Relaxed crystal structures

BaZrSnO5 (P4/nmm), relaxed in r2SCAN:
{"group": "P4/nmm", "origin": 2, "cell": {"a": 5.751, "c": 12.558}, "sites": [["Ba", "2a", 0.75, 0.25, 0], ["Zr", "2c", 0.25, 0.25, 0.1634], ["Sn", "2c", 0.25, 0.25, 0.8381], ["O", "2c", 0.25, 0.25, 0.0039], ["O", "8j", 0.0026, 0.0026, 0.8336]]}

BaZrSnO5 (Amm2), relaxed in r2SCAN:
{"group": "Amm2", "cell": {"a": 4.06, "b": 4.208, "c": 13.166}, "sites": [["Ba", "2b", 0.5, 0, 0.5], ["Zr", "2a", 0, 0, 0.164], ["Sn", "2a", 0, 0, 0.8481], ["O", "2a", 0, 0, 0.0047], ["O", "2a", 0, 0, 0.6879], ["O", "2a", 0, 0, 0.3322], ["O", "2b", 0.5, 0, 0.1442], ["O", "2b", 0.5, 0, 0.8641]]}

BaZrSnO5 (Imm2), relaxed in r2SCAN:
{"group": "Imm2", "cell": {"a": 4.096, "b": 4.093, "c": 135.207}, "sites": [["Ba", "2a", 0, 0, 0.5155], ["Ba", "2a", 0, 0, 0.5462], ["Ba", "2a", 0, 0, 0.577], ["Ba", "2a", 0, 0, 0.6077], ["Ba", "2a", 0, 0, 0.6383], ["Ba", "2a", 0, 0, 0.4848], ["Ba", "2a", 0, 0, 0.454], ["Ba", "2a", 0, 0, 0.4233], ["Ba", "2a", 0, 0, 0.3926], ["Ba", "2a", 0, 0, 0.3617], ["Sn", "2a", 0, 0, 0.0001], ["Sn", "2a", 0, 0, 0.0309], ["Sn", "2a", 0, 0, 0.0616], ["Sn", "2a", 0, 0, 0.0923], ["Sn", "2a", 0, 0, 0.1231], ["Sn", "2a", 0, 0, 0.9694], ["Sn", "2a", 0, 0, 0.9387], ["Sn", "2a", 0, 0, 0.908], ["Sn", "2a", 0, 0, 0.8772], ["Sn", "2a", 0, 0, 0.8466], ["Zr", "2a", 0, 0, 0.1543], ["Zr", "2b", 0, 0.5, 0.1734], ["Zr", "2a", 0, 0, 0.6926], ["Zr", "2b", 0, 0.5, 0.7119], ["Zr", "2a", 0, 0, 0.2312], ["Zr", "2b", 0, 0.5, 0.2505], ["Zr", "2a", 0, 0, 0.7698], ["Zr", "2b", 0, 0.5, 0.7891], ["Zr", "2a", 0, 0, 0.3085], ["Zr", "2b", 0, 0.5, 0.3277], ["O", "2a", 0, 0, 0.0155], ["O", "2a", 0, 0, 0.0462], ["O", "2a", 0, 0, 0.077], ["O", "2a", 0, 0, 0.1077], ["O", "2a", 0, 0, 0.1384], ["O", "2a", 0, 0, 0.9848], ["O", "2a", 0, 0, 0.9541], ["O", "2a", 0, 0, 0.9233], ["O", "2a", 0, 0, 0.8926], ["O", "2a", 0, 0, 0.8619], ["O", "2b", 0, 0.5, 0.0002], ["O", "2b", 0, 0.5, 0.0309], ["O", "2b", 0, 0.5, 0.0616], ["O", "2b", 0, 0.5, 0.0924], ["O", "2b", 0, 0.5, 0.1233], ["O", "2b", 0, 0.5, 0.9694], ["O", "2b", 0, 0.5, 0.9387], ["O", "2b", 0, 0.5, 0.908], ["O", "2b", 0, 0.5, 0.8774], ["O", "2b", 0, 0.5, 0.5002], ["O", "2b", 0, 0.5, 0.5309], ["O", "2b", 0, 0.5, 0.5616], ["O", "2b", 0, 0.5, 0.5923], ["O", "2b", 0, 0.5, 0.6229], ["O", "2b", 0, 0.5, 0.4694], ["O", "2b", 0, 0.5, 0.4387], ["O", "2b", 0, 0.5, 0.408], ["O", "2b", 0, 0.5, 0.377], ["O", "2b", 0, 0.5, 0.344], ["O", "2b", 0, 0.5, 0.8483], ["O", "2b", 0, 0.5, 0.1572], ["O", "2b", 0, 0.5, 0.6521], ["O", "2a", 0, 0, 0.6769], ["O", "2a", 0, 0, 0.1701], ["O", "2b", 0, 0.5, 0.6961], ["O", "2b", 0, 0.5, 0.1891], ["O", "2a", 0, 0, 0.2154], ["O", "2a", 0, 0, 0.7084], ["O", "2b", 0, 0.5, 0.2348], ["O", "2b", 0, 0.5, 0.7277], ["O", "2a", 0, 0, 0.7541], ["O", "2a", 0, 0, 0.247], ["O", "2b", 0, 0.5, 0.7734], ["O", "2b", 0, 0.5, 0.2663], ["O", "2a", 0, 0, 0.2927], ["O", "2a", 0, 0, 0.7856], ["O", "2b", 0, 0.5, 0.312], ["O", "2b", 0, 0.5, 0.8049], ["O", "2a", 0, 0, 0.8312], ["O", "2a", 0, 0, 0.3242]]}

BaZrSnO5 (Cm), relaxed in r2SCAN:
{"group": "Cm", "cell": {"a": 18.027, "b": 4.074, "c": 9.973, "beta": 101.41}, "sites": [["Ba", "2a", 0.3687, 0, 0.0179], ["Ba", "2a", 0.6564, 0, 1.028], ["Ba", "2a", 0.5107, 0, 0.5172], ["Sn", "2a", 0.0522, 0, 0.2331], ["Sn", "2a", 0.9787, 0, 0.8222], ["Sn", "2a", 0.2177, 0, 0.3968], ["Zr", "2a", 0.8088, 0, 0.6435], ["Zr", "2a", 0.8499, 0, 0.3256], ["Zr", "2a", 0.1711, 0, 0.709], ["O", "2a", 0.5489, 0, 0.241], ["O", "2a", 0.4727, 0, 0.8011], ["O", "2a", 0.1183, 0, 0.4582], ["O", "2a", 0.8995, 0, 0.5625], ["O", "2a", 0.1626, 0, 0.2046], ["O", "2a", 0.8661, 0, 0.835], ["O", "2a", 0.6912, 0, 0.6824], ["O", "2a", 0.3268, 0, 0.3512], ["O", "2a", 0.7466, 0, 0.4198], ["O", "2a", 0.2745, 0, 0.6115], ["O", "2a", 0.8092, 0, 0.132], ["O", "2a", 0.2143, 0, 0.8995], ["O", "2a", 0.9586, 0, 0.3169], ["O", "2a", 0.061, 0, 0.7131], ["O", "2a", 0.0192, 0, 0.0233]]}

BaZrSnO5 (R-3m), relaxed in r2SCAN:
{"group": "R-3m", "cell": {"a": 6.031, "c": 42.582}, "sites": [["Ba", "6c", 0, 0, 0.4172], ["Ba", "6c", 0, 0, 0.1403], ["Zr", "6c", 0, 0, 0.0578], ["Zr", "6c", 0, 0, 0.7765], ["Sn", "9e", 0.5, 0, 0], ["Sn", "3b", 0, 0, 0.5], ["O", "6c", 0, 0, 0.6916], ["O", "18h", 0.1728, 0.8272, 0.0272], ["O", "18h", 0.8392, 0.1608, 0.0843], ["O", "18h", 0.499, 0.501, 0.1387]]}

BaZrSnO5 (R3m), relaxed in r2SCAN:
{"group": "R3m", "cell": {"a": 6.039, "c": 42.495}, "sites": [["Ba", "3a", 0, 0, 0.4155], ["Ba", "3a", 0, 0, 0.5814], ["Ba", "3a", 0, 0, 0.1372], ["Ba", "3a", 0, 0, 0.8573], ["Sn", "3a", 0, 0, 0.0548], ["Zr", "3a", 0, 0, 0.9407], ["Zr", "3a", 0, 0, 0.7728], ["Zr", "3a", 0, 0, 0.2219], ["Sn", "9b", 0.501, 0.499, -0.0009], ["Zr", "3a", 0, 0, 0.4978], ["O", "3a", 0, 0, 0.691], ["O", "3a", 0, 0, 0.3083], ["O", "9b", 0.1709, 0.8291, 0.0265], ["O", "9b", 0.827, 0.173, 0.972], ["O", "9b", 0.84, 0.16, 0.0819], ["O", "9b", 0.1606, 0.8394, 0.9147], ["O", "9b", 0.5006, 0.4994, 0.1365], ["O", "9b", 0.5, 0.5, 0.8601]]}

BaZrSnO5 (R-3m), relaxed in r2SCAN:
{"group": "R-3m", "cell": {"a": 6.034, "c": 84.982}, "sites": [["Ba", "6c", 0, 0, 0.7351], ["Ba", "6c", 0, 0, 0.097], ["Ba", "6c", 0, 0, 0.4579], ["Ba", "6c", 0, 0, 0.8193], ["Zr", "6c", 0, 0, 0.0556], ["Zr", "6c", 0, 0, 0.4151], ["Zr", "6c", 0, 0, 0.7771], ["Zr", "6c", 0, 0, 0.1389], ["Sn", "3a", 0, 0, 0], ["Sn", "3b", 0, 0, 0.5], ["Sn", "18h", 0.5009, 0.4991, 0.0266], ["O", "18h", 0.1654, 0.8346, 0.0137], ["O", "6c", 0, 0, 0.6808], ["O", "6c", 0, 0, 0.3719], ["O", "18h", 0.8257, 0.1743, 0.0405], ["O", "18h", 0.1603, 0.8397, 0.0689], ["O", "18h", 0.4996, 0.5004, 0.0963], ["O", "18h", 0.8338, 0.1662, 0.1246], ["O", "18h", 0.168, 0.832, 0.1528]]}

BaZrSnO5 (Cm), relaxed in r2SCAN:
{"group": "Cm", "cell": {"a": 10.173, "b": 6.05, "c": 27.045, "beta": 100.73}, "sites": [["Ba", "2a", 0.3618, 0, 0.2235], ["Ba", "2a", 0.6186, 0, 0.762], ["Ba", "2a", 0.0696, 0, 0.3134], ["Ba", "2a", 0.9108, 0, 0.6722], ["Ba", "2a", 0.7798, 0, 0.4016], ["Ba", "2a", 0.2006, 0, 0.5829], ["Ba", "2a", 0.4894, 0, 0.4921], ["Sn", "4b", -0.0098, 0.257, -0.0073], ["Sn", "2a", 0.2768, 0, 0.0879], ["Sn", "2a", 0.7038, 0, 0.8975], ["Sn", "2a", 0.7888, 0, 0.0744], ["Sn", "2a", 0.1916, 0, 0.911], ["Sn", "2a", 0.1347, 0, 0.4473], ["Zr", "2a", 0.8453, 0, 0.5367], ["Zr", "2a", 0.0138, 0, 0.1791], ["Zr", "2a", 0.9667, 0, 0.8063], ["Zr", "2a", 0.715, 0, 0.2643], ["Zr", "2a", 0.2653, 0, 0.7211], ["Zr", "2a", 0.4259, 0, 0.3573], ["Zr", "2a", 0.5547, 0, 0.6283], ["O", "2a", 0.9197, 0, 0.028], ["O", "2a", 0.0607, 0, 0.9574], ["O", "2a", 0.4131, 0, 0.0314], ["O", "2a", 0.5675, 0, 0.9541], ["O", "4b", 0.1693, 0.2504, 0.0451], ["O", "4b", 0.8112, 0.2505, 0.9403], ["O", "4b", 0.3823, 0.268, 0.1215], ["O", "4b", 0.5981, 0.2679, 0.8639], ["O", "2a", 0.1631, 0, 0.1392], ["O", "2a", 0.8173, 0, 0.8461], ["O", "2a", 0.8581, 0, 0.2203], ["O", "2a", 0.1226, 0, 0.7653], ["O", "4b", 0.5967, 0.2533, 0.2239], ["O", "4b", 0.384, 0.2535, 0.7614], ["O", "2a", 0.5728, 0, 0.3136], ["O", "2a", 0.4062, 0, 0.6714], ["O", "4b", 0.8197, 0.2522, 0.3102], ["O", "4b", 0.1604, 0.2517, 0.6754], ["O", "2a", 0.277, 0, 0.402], ["O", "2a", 0.7034, 0, 0.5834], ["O", "4b", 0.0285, 0.2475, 0.4026], ["O", "4b", 0.953, 0.2485, 0.5822], ["O", "2a", -0.0087, 0, 0.4917], ["O", "4b", 0.2394, 0.248, 0.492]]}

BaZrSnO5 (C2/m), relaxed in r2SCAN:
{"group": "C2/m", "cell": {"a": 10.445, "b": 6.018, "c": 14.611, "beta": 103.95}, "sites": [["Ba", "4i", 0.4154, 0, 0.2508], ["Ba", "4i", 0.1406, 0, 0.4217], ["Zr", "4i", 0.0567, 0, 0.1756], ["Zr", "2d", 0, 0.5, 0.5], ["Zr", "2b", 0, 0.5, 0], ["Sn", "4e", 0.25, 0.25, 0], ["Sn", "4i", 0.7759, 0, 0.3294], ["O", "4i", 0.6946, 0, 0.0757], ["O", "4i", 0.1998, 0, 0.0815], ["O", "8j", 0.9412, 0.2559, 0.0833], ["O", "4i", 0.924, 0, 0.2558], ["O", "8j", 0.6659, 0.2566, 0.2531], ["O", "4i", 0.6379, 0, 0.4144], ["O", "8j", 0.8869, 0.751, 0.4156]]}

Ba4Zr3Sn5O20 (R-3m), relaxed in r2SCAN:
{"group": "R-3m", "cell": {"a": 6.01, "c": 42.502}, "sites": [["Ba", "6c", 0, 0, 0.0832], ["Ba", "6c", 0, 0, 0.3596], ["Zr", "3a", 0, 0, 0], ["Zr", "6c", 0, 0, 0.4418], ["Sn", "6c", 0, 0, 0.2764], ["Sn", "9d", 0.5, 0, 0.5], ["O", "6c", 0, 0, 0.1917], ["O", "18h", 0.161, 0.839, 0.1393], ["O", "18h", 0.1622, 0.8378, 0.4156], ["O", "18h", 0.1658, 0.8342, 0.695]]}

BaZrSnO5 (I-4m2), relaxed in r2SCAN:
{"group": "I-4m2", "cell": {"a": 4.096, "c": 135.278}, "sites": [["Ba", "4e", 0, 0, 0.5154], ["Ba", "4e", 0, 0, 0.5461], ["Ba", "4e", 0, 0, 0.5768], ["Ba", "4e", 0, 0, 0.6075], ["Ba", "4e", 0, 0, 0.638], ["Sn", "2a", 0, 0, 0], ["Sn", "4e", 0, 0, 0.0307], ["Sn", "4e", 0, 0, 0.0614], ["Sn", "4e", 0, 0, 0.0921], ["Sn", "4e", 0, 0, 0.1228], ["Sn", "2c", 0, 0.5, 0.25], ["Zr", "4e", 0, 0, 0.154], ["Zr", "4f", 0, 0.5, 0.1731], ["Zr", "4e", 0, 0, 0.6923], ["Zr", "4f", 0, 0.5, 0.7116], ["Zr", "4e", 0, 0, 0.2309], ["O", "4e", 0, 0, 0.0154], ["O", "4e", 0, 0, 0.0461], ["O", "4e", 0, 0, 0.0768], ["O", "4e", 0, 0, 0.1075], ["O", "4e", 0, 0, 0.1382], ["O", "4f", 0, 0.5, 0], ["O", "4f", 0, 0.5, 0.0307], ["O", "4f", 0, 0.5, 0.0614], ["O", "4f", 0, 0.5, 0.0921], ["O", "4f", 0, 0.5, 0.1231], ["O", "4f", 0, 0.5, 0.5307], ["O", "4f", 0, 0.5, 0.5614], ["O", "4f", 0, 0.5, 0.5921], ["O", "4f", 0, 0.5, 0.6226], ["O", "4f", 0, 0.5, 0.1569], ["O", "4f", 0, 0.5, 0.6518], ["O", "4e", 0, 0, 0.6766], ["O", "4e", 0, 0, 0.1698], ["O", "4f", 0, 0.5, 0.6958], ["O", "4f", 0, 0.5, 0.1888], ["O", "4e", 0, 0, 0.2151], ["O", "4e", 0, 0, 0.7081], ["O", "4f", 0, 0.5, 0.2347], ["O", "4f", 0, 0.5, 0.7273], ["O", "4e", 0, 0, 0.2467]]}

BaZrSnO5 (Pnma), relaxed in r2SCAN:
{"group": "Pnma", "cell": {"a": 7.534, "b": 5.56, "c": 10.525}, "sites": [["Ba", "4c", 0.1124, 0.25, 0.1058], ["Zr", "4c", 0.1131, 0.25, 0.4567], ["Sn", "4c", 0.1421, 0.25, 0.7623], ["O", "4c", 0.3843, 0.25, 0.6685], ["O", "8d", 0.0736, 0.0043, 0.6157], ["O", "8d", 0.201, 0.5112, 0.8898]]}
